Relaxed structures: FrTl2Cl3

One point defect at a time was put into FrTl2Cl3: Cl vacancy (next to 1 Fr and 5 Tl); Fr vacancy; Tl-on-Fr antisite. The perfect cell has 30 atoms. Its lattice was held, and the atoms relaxed.

FrTl2Cl3 (I4/mmm), relaxed in r2SCAN (our DFT code):
{"group": "I4/mmm", "cell": {"a": 4.77, "c": 19.938}, "sites": [["Cl", "2b", 0, 0, 0.5], ["Cl", "4e", 0, 0, 0.1779], ["Fr", "2a", 0, 0, 0], ["Tl", "4e", 0, 0, 0.3304]]}

FrTl2Cl3 (I4/mmm), relaxed in PBEsol (our DFT code):
{"group": "I4/mmm", "cell": {"a": 4.692, "c": 19.605}, "sites": [["Cl", "2b", 0, 0, 0.5], ["Cl", "4e", 0, 0, 0.177], ["Fr", "2a", 0, 0, 0], ["Tl", "4e", 0, 0, 0.3306]]}

FrTl2Cl3 (I4/mmm), relaxed in SOGGA (VASP):
{"group": "I4/mmm", "cell": {"a": 4.674, "c": 19.555}, "sites": [["Cl", "2b", 0, 0, 0.5], ["Cl", "4e", 0, 0, 0.1771], ["Fr", "2a", 0, 0, 0], ["Tl", "4e", 0, 0, 0.3306]]}

FrTl2Cl3 (I4/mmm), relaxed in r2SCAN+rVV10 (our DFT code):
{"group": "I4/mmm", "cell": {"a": 4.709, "c": 19.693}, "sites": [["Cl", "2b", 0, 0, 0.5], ["Cl", "4e", 0, 0, 0.1775], ["Fr", "2a", 0, 0, 0], ["Tl", "4e", 0, 0, 0.3314]]}

A neutral Cl vacancy (next to 1 Fr and 5 Tl) in FrTl2Cl3 (I4/mmm), 30-atom cell, spin-polarized, relaxed in r2SCAN (our DFT code):
{"group": "I4", "cell": {"a": 10.667, "c": 19.938}, "sites": [["Cl", "2a", 0, 0, 0.3517], ["Cl", "2a", 0, 0, 0.6601], ["Cl", "8c", 0.0905, 0.6896, 0.5257], ["Cl", "8c", 0.0939, 0.7011, 0.2078], ["Cl", "8c", 0.1054, 0.6986, 0.8823], ["Fr", "2a", 0, 0, 0.1727], ["Fr", "8c", 0.0982, 0.7085, 0.7056], ["Tl", "2a", 0, 0, 0.5158], ["Tl", "2a", 0, 0, 0.9], ["Tl", "8c", 0.0959, 0.7084, 0.3674], ["Tl", "8c", 0.0978, 0.6877, 0.0304]]}

A neutral Cl vacancy (next to 1 Fr and 5 Tl) in FrTl2Cl3 (I4/mmm), 30-atom cell, spin-polarized, relaxed in PBEsol (our DFT code):
{"group": "I4", "cell": {"a": 10.491, "c": 19.605}, "sites": [["Cl", "2a", 0, 0, 0.354], ["Cl", "2a", 0, 0, 0.6652], ["Cl", "8c", 0.0956, 0.7021, 0.2073], ["Cl", "8c", 0.096, 0.6931, 0.5258], ["Cl", "8c", 0.1071, 0.7055, 0.881], ["Fr", "2a", 0, 0, 0.1732], ["Fr", "8c", 0.0978, 0.7063, 0.7046], ["Tl", "2a", 0, 0, 0.5188], ["Tl", "2a", 0, 0, 0.9002], ["Tl", "8c", 0.0965, 0.7091, 0.3675], ["Tl", "8c", 0.1012, 0.6878, 0.0302]]}

A neutral Cl vacancy (next to 1 Fr and 5 Tl) in FrTl2Cl3 (I4/mmm), 30-atom cell, spin-polarized, relaxed in SOGGA (VASP):
{"group": "I4", "cell": {"a": 10.452, "c": 19.555}, "sites": [["Cl", "2a", 0, 0, 0.3526], ["Cl", "2a", 0, 0, 0.6632], ["Cl", "8c", 0.0948, 0.6921, 0.5261], ["Cl", "8c", 0.0949, 0.7021, 0.2078], ["Cl", "8c", 0.1061, 0.7049, 0.8812], ["Fr", "2a", 0, 0, 0.172], ["Fr", "8c", 0.0979, 0.7071, 0.7048], ["Tl", "2a", 0, 0, 0.5173], ["Tl", "2a", 0, 0, 0.9007], ["Tl", "8c", 0.0957, 0.709, 0.3675], ["Tl", "8c", 0.1, 0.6882, 0.0303]]}

A neutral Cl vacancy (next to 1 Fr and 5 Tl) in FrTl2Cl3 (I4/mmm), 30-atom cell, spin-polarized, relaxed in r2SCAN+rVV10 (our DFT code):
{"group": "I4", "cell": {"a": 10.53, "c": 19.693}, "sites": [["Cl", "2a", 0, 0, 0.3457], ["Cl", "2a", 0, 0, 0.655], ["Cl", "8c", 0.0911, 0.7006, 0.2067], ["Cl", "8c", 0.0924, 0.6913, 0.5274], ["Cl", "8c", 0.1011, 0.6957, 0.8831], ["Fr", "2a", 0, 0, 0.166], ["Fr", "8c", 0.0982, 0.7123, 0.7071], ["Tl", "2a", 0, 0, 0.5107], ["Tl", "2a", 0, 0, 0.9003], ["Tl", "8c", 0.0952, 0.7072, 0.3674], ["Tl", "8c", 0.1009, 0.6882, 0.0331]]}

A neutral Fr vacancy in FrTl2Cl3 (I4/mmm), 30-atom cell, relaxed in r2SCAN (our DFT code):
{"group": "I4/m", "cell": {"a": 10.667, "c": 19.938}, "sites": [["Cl", "2b", 0, 0, 0.5], ["Cl", "4e", 0, 0, 0.1804], ["Cl", "8h", 0.1023, 0.715, 0], ["Cl", "16i", 0.1138, 0.7126, 0.3212], ["Fr", "8h", 0.096, 0.6917, 0.5], ["Tl", "4e", 0, 0, 0.334], ["Tl", "16i", 0.1009, 0.7174, 0.164]]}

A neutral Fr vacancy in FrTl2Cl3 (I4/mmm), 30-atom cell, relaxed in PBEsol (our DFT code):
{"group": "I4/m", "cell": {"a": 10.491, "c": 19.605}, "sites": [["Cl", "2b", 0, 0, 0.5], ["Cl", "4e", 0, 0, 0.1792], ["Cl", "8h", 0.1022, 0.7142, 0], ["Cl", "16i", 0.1146, 0.7128, 0.322], ["Fr", "8h", 0.0963, 0.692, 0.5], ["Tl", "4e", 0, 0, 0.3346], ["Tl", "16i", 0.1011, 0.7183, 0.1635]]}

A neutral Fr vacancy in FrTl2Cl3 (I4/mmm), 30-atom cell, relaxed in SOGGA (VASP):
{"group": "I4/m", "cell": {"a": 10.452, "c": 19.555}, "sites": [["Cl", "2b", 0, 0, 0.5], ["Cl", "4e", 0, 0, 0.1792], ["Cl", "8h", 0.1024, 0.7156, 0], ["Cl", "16i", 0.1146, 0.7132, 0.3219], ["Fr", "8h", 0.0957, 0.6914, 0.5], ["Tl", "4e", 0, 0, 0.3347], ["Tl", "16i", 0.1015, 0.7187, 0.1634]]}

A neutral Fr vacancy in FrTl2Cl3 (I4/mmm), 30-atom cell, relaxed in r2SCAN+rVV10 (our DFT code):
{"group": "I4/m", "cell": {"a": 10.53, "c": 19.693}, "sites": [["Cl", "2b", 0, 0, 0.5], ["Cl", "4e", 0, 0, 0.1788], ["Cl", "8h", 0.102, 0.723, 0], ["Cl", "16i", 0.1089, 0.7077, 0.3215], ["Fr", "8h", 0.0917, 0.6896, 0.5], ["Tl", "4e", 0, 0, 0.3334], ["Tl", "16i", 0.099, 0.7143, 0.1629]]}

A neutral Tl-on-Fr antisite in FrTl2Cl3 (I4/mmm), 30-atom cell, relaxed in r2SCAN (our DFT code):
{"group": "I4/m", "cell": {"a": 10.667, "c": 19.938}, "sites": [["Cl", "2b", 0, 0, 0.5], ["Cl", "4e", 0, 0, 0.1719], ["Cl", "8h", 0.1011, 0.723, 0], ["Cl", "16i", 0.106, 0.7068, 0.3224], ["Fr", "8h", 0.0902, 0.6918, 0.5], ["Tl", "2a", 0, 0, 0], ["Tl", "4e", 0, 0, 0.3298], ["Tl", "16i", 0.102, 0.7074, 0.1692]]}

A neutral Tl-on-Fr antisite in FrTl2Cl3 (I4/mmm), 30-atom cell, relaxed in PBEsol (our DFT code):
{"group": "I4/m", "cell": {"a": 10.491, "c": 19.605}, "sites": [["Cl", "2b", 0, 0, 0.5], ["Cl", "4e", 0, 0, 0.1711], ["Cl", "8h", 0.101, 0.7221, 0], ["Cl", "16i", 0.1052, 0.7058, 0.3232], ["Fr", "8h", 0.0906, 0.692, 0.5], ["Tl", "2a", 0, 0, 0], ["Tl", "4e", 0, 0, 0.3299], ["Tl", "16i", 0.1019, 0.7072, 0.1689]]}

A neutral Tl-on-Fr antisite in FrTl2Cl3 (I4/mmm), 30-atom cell, relaxed in SOGGA (VASP):
{"group": "I4/m", "cell": {"a": 10.452, "c": 19.555}, "sites": [["Cl", "2b", 0, 0, 0.5], ["Cl", "4e", 0, 0, 0.1713], ["Cl", "8h", 0.1011, 0.7225, 0], ["Cl", "16i", 0.1059, 0.7067, 0.3231], ["Fr", "8h", 0.0904, 0.6919, 0.5], ["Tl", "2a", 0, 0, 0], ["Tl", "4e", 0, 0, 0.33], ["Tl", "16i", 0.1025, 0.7078, 0.1689]]}

A neutral Tl-on-Fr antisite in FrTl2Cl3 (I4/mmm), 30-atom cell, relaxed in r2SCAN+rVV10 (our DFT code):
{"group": "I4/m", "cell": {"a": 10.53, "c": 19.693}, "sites": [["Cl", "2b", 0, 0, 0.5], ["Cl", "4e", 0, 0, 0.1712], ["Cl", "8h", 0.1016, 0.7237, 0], ["Cl", "16i", 0.1042, 0.705, 0.3227], ["Fr", "8h", 0.0893, 0.6914, 0.5], ["Tl", "2a", 0, 0, 0], ["Tl", "4e", 0, 0, 0.3299], ["Tl", "16i", 0.1003, 0.7052, 0.168]]}
